Relaxed structures: Im-3m Na(110) on I4/mcm Mo5Si3(110)

8 cells of Na(110) on 3 of Mo5Si3(110), with [1-1-1] along [1-1-1]; the film is strained by +1.3% and −0.3% in the plane and −0.2% along its normal. The learned potential PET-MAD placed the film on the substrate, for up to three pairs of terminations. DFT then relaxed up to 6 Å on each side of the interface, with the rest of the substrate held and the rest of the film rigid, and the same atoms of each slab alone.

The interface (Mo60Na32Si36), relaxed in r2SCAN+rVV10:
128
Lattice="-2.446 6.8119 0 -12.2299 -6.8119 0 0 0 38.4" pbc="T T F"
Si -11.011 0 7.242
Si -6.119 0 7.242
Si -1.227 0 7.242
Si -12.22 -3.41 8.129
Si -7.329 -3.41 8.129
Si -4.883 3.402 8.129
Mo -9.757 -4.761 8.191
Mo -9.808 -2.048 8.195
Mo -4.916 -2.048 8.195
Mo -7.311 2.051 8.191
Mo -2.419 2.051 8.191
Mo -2.47 4.764 8.195
Mo -12.13 -5.793 9.106
Mo -12.327 -1.023 9.111
Mo -7.435 -1.023 9.111
Mo -2.543 -1.023 9.111
Mo -9.684 1.019 9.106
Mo -4.792 1.019 9.106
Mo -13.442 -3.414 10.494
Mo -11.017 -3.397 10.498
Mo -8.55 -3.414 10.494
Mo -6.125 -3.397 10.498
Si -9.813 -1.108 10.504
Si -4.921 -1.108 10.504
Si -12.201 1.111 10.503
Si -7.309 1.111 10.503
Si -2.417 1.111 10.503
Mo -6.105 3.398 10.494
Mo -3.679 3.414 10.498
Si -2.475 5.704 10.504
Mo -12.231 -5.81 11.844
Mo -12.229 -1 11.844
Mo -7.337 -1 11.844
Mo -2.445 -1 11.844
Mo -9.785 1.002 11.844
Mo -4.893 1.002 11.844
Si -12.23 -3.406 12.761
Si -7.338 -3.406 12.761
Si -4.892 3.406 12.761
Mo -9.784 -4.764 12.886
Mo -9.784 -2.048 12.886
Mo -4.892 -2.048 12.886
Mo -7.338 2.048 12.886
Mo -2.446 2.048 12.886
Mo -2.446 4.764 12.886
Si -13.453 0 13.888
Si -11.007 0 13.888
Si -8.561 0 13.888
Si -6.115 0 13.888
Si -3.669 0 13.888
Si -1.223 0 13.888
Mo -12.23 -4.764 14.89
Mo -12.23 -2.048 14.89
Mo -7.338 -2.048 14.89
Mo -9.784 2.048 14.89
Mo -4.892 2.048 14.89
Mo -4.892 4.764 14.89
Si -9.787 -3.407 15.007
Si -7.339 3.406 14.998
Si -2.443 3.407 15.006
Mo -9.781 -1.014 15.947
Mo -4.885 -1.012 15.938
Mo -12.237 1.009 15.947
Mo -7.346 1.01 15.938
Mo -2.44 5.803 15.948
Mo -2.449 1.013 15.95
Si -12.224 -5.698 17.277
Mo -10.99 -3.411 17.297
Mo -8.579 -3.402 17.29
Si -12.241 -1.114 17.275
Si -7.341 -1.114 17.258
Si -2.447 -1.104 17.274
Si -9.785 1.103 17.273
Si -4.887 1.106 17.258
Mo -8.543 3.393 17.278
Mo -6.132 3.417 17.275
Mo -3.651 3.401 17.288
Mo -1.239 3.41 17.295
Mo -9.835 -0.995 18.693
Mo -4.938 -0.99 18.673
Mo -12.184 0.986 18.677
Mo -7.296 0.982 18.663
Mo -2.403 0.989 18.707
Mo -2.489 5.83 18.681
Mo -7.384 -2.076 19.531
Mo -9.68 2.09 19.547
Mo -4.831 2.096 19.518
Mo -12.185 -4.741 19.571
Mo -12.272 -2.074 19.566
Si -7.327 3.39 19.643
Mo -4.997 4.736 19.553
Si -9.778 -3.435 19.674
Si -2.444 3.437 19.667
Si -13.443 0 20.626
Si -8.52 -0.027 20.616
Si -3.752 0.033 20.639
Na -1.292 -0.666 21.976
Na -10.935 0.74 22.002
Na -5.421 -1.851 22.116
Na -6.586 1.517 22.059
Na -3.197 2.398 22.332
Na -9.012 -2.354 22.354
Na -11.526 -4.844 22.726
Na -12.925 -1.996 22.708
Na -4.089 -0.007 25.082
Na -7.776 -0.275 25.192
Na -9.066 3.067 25.177
Na -5.391 3.419 25.235
Na -11.455 -0.143 25.455
Na -2.854 6.564 25.458
Na -10.234 -3.516 25.583
Na -1.696 3.123 25.569
Na -11.428 -5.315 28.314
Na -12.651 -1.909 28.314
Na -8.982 -1.909 28.314
Na -5.313 -1.909 28.314
Na -10.205 1.497 28.314
Na -6.536 1.497 28.314
Na -2.867 1.497 28.314
Na -4.09 4.903 28.314
Na -10.205 -3.608 31.264
Na -6.536 -3.608 31.264
Na -11.428 -0.202 31.264
Na -7.759 -0.202 31.264
Na -4.09 -0.202 31.264
Na -0.421 -0.202 31.264
Na -5.313 3.204 31.264
Na -1.644 3.204 31.264

The strained slab of Im-3m Na(110) alone (Na32), relaxed in r2SCAN+rVV10:
32
Lattice="-2.446 6.8119 0 -12.2299 -6.8119 0 0 0 22.4" pbc="T T F"
Na -11.447 -5.34 6.822
Na -12.645 -1.925 6.83
Na -8.977 -1.919 6.835
Na -5.299 -1.891 6.827
Na -10.223 1.486 6.81
Na -6.55 1.509 6.825
Na -2.877 1.502 6.823
Na -4.089 4.904 6.834
Na -10.2 -3.631 9.715
Na -6.531 -3.622 9.707
Na -11.425 -0.22 9.718
Na -7.756 -0.212 9.72
Na -4.09 -0.209 9.727
Na -0.424 -0.206 9.726
Na -5.308 3.198 9.716
Na -1.645 3.199 9.721
Na -11.418 -5.322 12.64
Na -12.641 -1.916 12.64
Na -8.972 -1.916 12.64
Na -5.303 -1.916 12.64
Na -10.195 1.49 12.64
Na -6.526 1.49 12.64
Na -2.857 1.49 12.64
Na -4.08 4.896 12.64
Na -10.195 -3.615 15.59
Na -6.526 -3.615 15.59
Na -11.418 -0.209 15.59
Na -7.749 -0.209 15.59
Na -4.08 -0.209 15.59
Na -0.411 -0.209 15.59
Na -5.303 3.197 15.59
Na -1.634 3.197 15.59

The interface (Mo60Na32Si36), relaxed in r2SCAN+rVV10:
128
Lattice="-2.446 6.8119 0 -12.2299 -6.8119 0 0 0 38.4" pbc="T T F"
Si -12.227 -3.405 7.521
Si -7.335 -3.405 7.521
Si -4.889 3.407 7.521
Mo -9.783 -4.629 7.727
Mo -9.78 -2.166 7.727
Mo -4.888 -2.166 7.727
Mo -7.337 2.183 7.727
Mo -2.445 2.183 7.727
Mo -2.442 4.646 7.727
Mo -12.227 -5.754 8.585
Mo -12.227 -1.052 8.586
Mo -7.335 -1.052 8.586
Mo -2.443 -1.052 8.586
Mo -9.781 1.058 8.585
Mo -4.889 1.058 8.585
Mo -13.44 -3.406 9.933
Mo -11.02 -3.403 9.933
Mo -8.548 -3.406 9.933
Mo -6.128 -3.403 9.933
Si -9.784 -1.098 9.939
Si -4.892 -1.098 9.939
Si -12.233 1.102 9.937
Si -7.341 1.102 9.937
Si -2.449 1.102 9.937
Mo -6.102 3.406 9.933
Mo -3.682 3.409 9.933
Si -2.446 5.714 9.939
Mo -12.229 -5.803 11.272
Mo -12.228 -1.006 11.271
Mo -7.336 -1.006 11.271
Mo -2.444 -1.006 11.271
Mo -9.783 1.009 11.272
Mo -4.891 1.009 11.272
Si -12.231 -3.405 12.224
Si -7.339 -3.405 12.224
Si -4.893 3.407 12.224
Mo -9.783 -4.761 12.314
Mo -9.782 -2.049 12.315
Mo -4.89 -2.049 12.315
Mo -7.337 2.051 12.314
Mo -2.445 2.051 12.314
Mo -2.444 4.763 12.315
Si -13.453 0 13.32
Si -11.007 0 13.32
Si -8.561 0 13.32
Si -6.115 0 13.32
Si -3.669 0 13.32
Si -1.223 0 13.32
Mo -12.23 -4.764 14.322
Mo -12.23 -2.048 14.322
Mo -7.338 -2.048 14.322
Mo -9.784 2.048 14.322
Mo -4.892 2.048 14.322
Mo -4.892 4.764 14.322
Si -9.784 -3.406 14.448
Si -7.338 3.406 14.448
Si -2.446 3.406 14.448
Mo -9.773 -0.982 15.377
Mo -4.881 -0.981 15.367
Mo -12.239 0.98 15.369
Mo -7.35 0.982 15.367
Mo -2.457 0.983 15.377
Mo -2.438 5.833 15.37
Si -12.238 -5.668 16.719
Mo -10.987 -3.404 16.73
Mo -8.581 -3.411 16.728
Si -12.225 -1.144 16.716
Si -7.34 -1.144 16.717
Si -2.437 -1.139 16.721
Si -9.792 1.14 16.721
Si -4.889 1.144 16.717
Mo -8.542 3.411 16.737
Mo -6.134 3.401 16.737
Mo -3.649 3.41 16.729
Mo -1.245 3.404 16.73
Mo -4.867 -1.029 18.026
Mo -12.241 1.017 18.04
Mo -7.365 1.028 18.028
Mo -2.436 5.796 18.045
Mo -9.756 -1.017 18.064
Mo -2.473 1.016 18.067
Mo -12.216 -4.718 19.077
Si -9.786 -3.428 19.084
Mo -12.243 -2.091 19.073
Mo -7.374 -2.084 19.084
Mo -9.765 2.089 19.087
Mo -4.858 2.083 19.083
Si -7.338 3.407 19.102
Si -2.442 3.425 19.09
Mo -4.909 4.719 19.084
Si -6.115 0 19.988
Si -3.694 -0.063 20.122
Si -13.45 0.007 20.056
Si -11.019 -0.01 20.09
Si -1.213 0.01 20.103
Si -8.54 0.052 20.13
Na -9.546 -2.125 21.785
Na -2.816 2.103 21.811
Na -6.63 1.992 21.939
Na -5.717 -1.983 21.971
Na -13.002 -1.838 22.218
Na -11.62 -5.081 22.284
Na -10.205 1.729 22.281
Na -4.576 5.096 22.285
Na -7.956 -0.119 24.843
Na -4.277 -0.011 24.894
Na -10.323 -3.45 25.145
Na -11.621 -0.08 25.075
Na -0.597 -0.103 25.119
Na -6.643 -3.463 25.177
Na -5.512 3.337 25.162
Na -1.826 3.295 25.152
Na -11.584 -5.191 28.018
Na -12.807 -1.785 28.018
Na -9.138 -1.785 28.018
Na -5.469 -1.785 28.018
Na -10.361 1.621 28.018
Na -6.692 1.621 28.018
Na -3.023 1.621 28.018
Na -4.246 5.027 28.018
Na -10.361 -3.484 30.968
Na -6.692 -3.484 30.968
Na -11.584 -0.078 30.968
Na -7.915 -0.078 30.968
Na -4.246 -0.078 30.968
Na -0.577 -0.078 30.968
Na -5.469 3.328 30.968
Na -1.8 3.328 30.968

The interface (Mo60Na32Si36), relaxed in r2SCAN+rVV10:
128
Lattice="-2.446 6.8119 0 -12.2299 -6.8119 0 0 0 38.4" pbc="T T F"
Si -13.458 0.002 7.296
Si -11.011 0.005 7.289
Si -8.566 0.002 7.296
Si -6.119 0.005 7.289
Si -3.674 0.002 7.296
Si -1.227 0.005 7.289
Mo -9.782 -4.747 8.324
Si -12.229 -3.405 8.311
Si -7.337 -3.405 8.311
Mo -9.786 -2.057 8.323
Mo -4.894 -2.057 8.323
Mo -7.336 2.065 8.324
Mo -2.444 2.065 8.324
Si -4.891 3.407 8.311
Mo -2.448 4.755 8.323
Mo -12.233 -5.776 9.301
Mo -12.229 -1.035 9.302
Mo -7.337 -1.035 9.302
Mo -2.445 -1.035 9.302
Mo -9.787 1.036 9.301
Mo -4.895 1.036 9.301
Mo -11.012 -3.405 10.697
Mo -8.561 -3.407 10.697
Mo -6.12 -3.405 10.697
Si -9.782 -1.106 10.684
Si -4.89 -1.106 10.684
Si -12.234 1.108 10.684
Si -7.342 1.108 10.684
Si -2.45 1.108 10.684
Mo -6.115 3.405 10.697
Mo -3.674 3.407 10.697
Mo -1.223 3.405 10.697
Si -2.444 5.706 10.684
Mo -12.23 -5.809 12.049
Mo -12.229 -1.002 12.049
Mo -7.337 -1.002 12.049
Mo -2.445 -1.002 12.049
Mo -9.784 1.003 12.049
Mo -4.892 1.003 12.049
Si -12.23 -3.406 12.957
Si -7.338 -3.406 12.957
Si -4.892 3.406 12.957
Mo -9.784 -4.764 13.082
Mo -9.784 -2.048 13.082
Mo -4.892 -2.048 13.082
Mo -7.338 2.048 13.082
Mo -2.446 2.048 13.082
Mo -2.446 4.764 13.082
Si -13.453 0 14.084
Si -11.007 0 14.084
Si -8.561 0 14.084
Si -6.115 0 14.084
Si -3.669 0 14.084
Si -1.223 0 14.084
Mo -12.224 -4.768 15.096
Mo -12.235 -2.044 15.095
Mo -7.344 -2.041 15.094
Mo -9.775 2.042 15.098
Mo -4.884 2.041 15.091
Mo -4.898 4.773 15.101
Si -9.779 -3.407 15.192
Si -7.335 3.406 15.187
Si -2.45 3.409 15.19
Mo -9.774 -1 16.157
Mo -4.882 -1 16.165
Mo -12.237 1.003 16.16
Mo -7.345 1.005 16.164
Mo -2.454 1.003 16.159
Mo -2.436 5.81 16.163
Si -12.228 -5.698 17.469
Mo -10.987 -3.399 17.471
Mo -8.575 -3.409 17.48
Si -12.235 -1.115 17.466
Si -7.315 -1.118 17.47
Si -2.421 -1.121 17.474
Si -9.792 1.125 17.473
Si -4.918 1.132 17.469
Mo -8.543 3.412 17.466
Mo -6.128 3.404 17.468
Mo -3.649 3.414 17.478
Mo -1.237 3.402 17.467
Mo -9.766 -1.03 18.773
Mo -4.855 -1 18.806
Mo -12.232 1.019 18.825
Mo -7.368 1.004 18.842
Mo -2.467 1.027 18.78
Mo -2.431 5.805 18.853
Mo -12.214 -4.662 19.699
Mo -12.231 -2.138 19.701
Mo -7.363 -2.132 19.72
Mo -4.855 2.128 19.728
Mo -9.762 2.175 19.709
Mo -4.905 4.629 19.704
Si -9.799 -3.405 19.922
Si -7.339 3.421 19.858
Si -2.409 3.402 19.902
Na -9.762 -0.567 21.776
Na -13.204 0.15 21.842
Na -2.116 0.549 21.783
Na -5.046 -1.176 21.933
Na -7.11 1.563 22.104
Na -8.188 -3.655 22.589
Na -12.126 -3.353 22.629
Na -3.801 3.705 22.556
Na -7.193 -1.44 25.205
Na -4.841 1.55 25.224
Na -3.474 -1.789 25.267
Na -10.783 -1.515 25.319
Na -1.277 1.693 25.334
Na -2.205 5.251 25.311
Na -9.86 -5.063 25.358
Na -8.602 1.87 25.377
Na -12.151 -3.332 28.261
Na -8.482 -3.332 28.261
Na -13.374 0.074 28.261
Na -9.705 0.074 28.261
Na -6.036 0.074 28.261
Na -2.367 0.074 28.261
Na -7.259 3.48 28.261
Na -3.59 3.48 28.261
Na -9.705 -5.031 31.211
Na -10.928 -1.625 31.211
Na -7.259 -1.625 31.211
Na -3.59 -1.625 31.211
Na -8.482 1.781 31.211
Na -4.813 1.781 31.211
Na -1.144 1.781 31.211
Na -2.367 5.187 31.211
